Relaxed crystal structures

KLaCu2As2 (P-3m1), relaxed in r2SCAN:
{"group": "P-3m1", "cell": {"a": 4.227, "c": 8.99}, "sites": [["K", "1a", 0, 0, 0], ["La", "1b", 0, 0, 0.5], ["Cu", "2d", "1/3", "2/3", 0.2736], ["As", "2d", "1/3", "2/3", 0.7188]]}

RbK2Cu3As2 (R-3m), relaxed in r2SCAN:
{"group": "R-3m", "cell": {"a": 5.797, "c": 20.671}, "sites": [["Rb", "3a", 0, 0, 0], ["K", "6c", 0, 0, 0.4109], ["Cu", "9d", 0.5, 0, 0.5], ["As", "6c", 0, 0, 0.2455]]}

KCu2Sb2 (C2/m), relaxed in r2SCAN:
{"group": "C2/m", "cell": {"a": 11.792, "b": 4.323, "c": 4.746, "beta": 108.67}, "sites": [["K", "2a", 0, 0, 0], ["Cu", "4i", 0.2525, 0, 0.8483], ["Sb", "4i", 0.3581, 0, 0.4242]]}

CsCu2Sb2 (C2/m), no spin, relaxed in r2SCAN:
{"group": "C2/m", "cell": {"a": 14.37, "b": 4.249, "c": 4.775, "beta": 102.76}, "sites": [["Cs", "2a", 0, 0, 0], ["Cu", "4i", 0.2529, 0, 0.8617], ["Sb", "4i", 0.3269, 0, 0.4098]]}

KBaCu (P-3m1), relaxed in r2SCAN:
{"group": "P-3m1", "cell": {"a": 4.509, "c": 16.366}, "sites": [["K", "2d", "1/3", "2/3", 0.1249], ["Ba", "2c", 0, 0, 0.376], ["Cu", "2d", "1/3", "2/3", 0.4999]]}

NaLi2Cu3As2 (R-3m), relaxed in r2SCAN:
{"group": "R-3m", "cell": {"a": 4.991, "c": 18.978}, "sites": [["Na", "3a", 0, 0, 0], ["Li", "6c", 0, 0, 0.4114], ["Cu", "9d", 0.5, 0, 0.5], ["As", "6c", 0, 0, 0.2641]]}

KCu4P2 (R-3m), no spin, relaxed in r2SCAN:
{"group": "R-3m", "cell": {"a": 3.954, "c": 25.616}, "sites": [["K", "3a", 0, 0, 0], ["Cu", "6c", 0, 0, 0.1445], ["Cu", "6c", 0, 0, 0.4376], ["P", "6c", 0, 0, 0.2377]]}
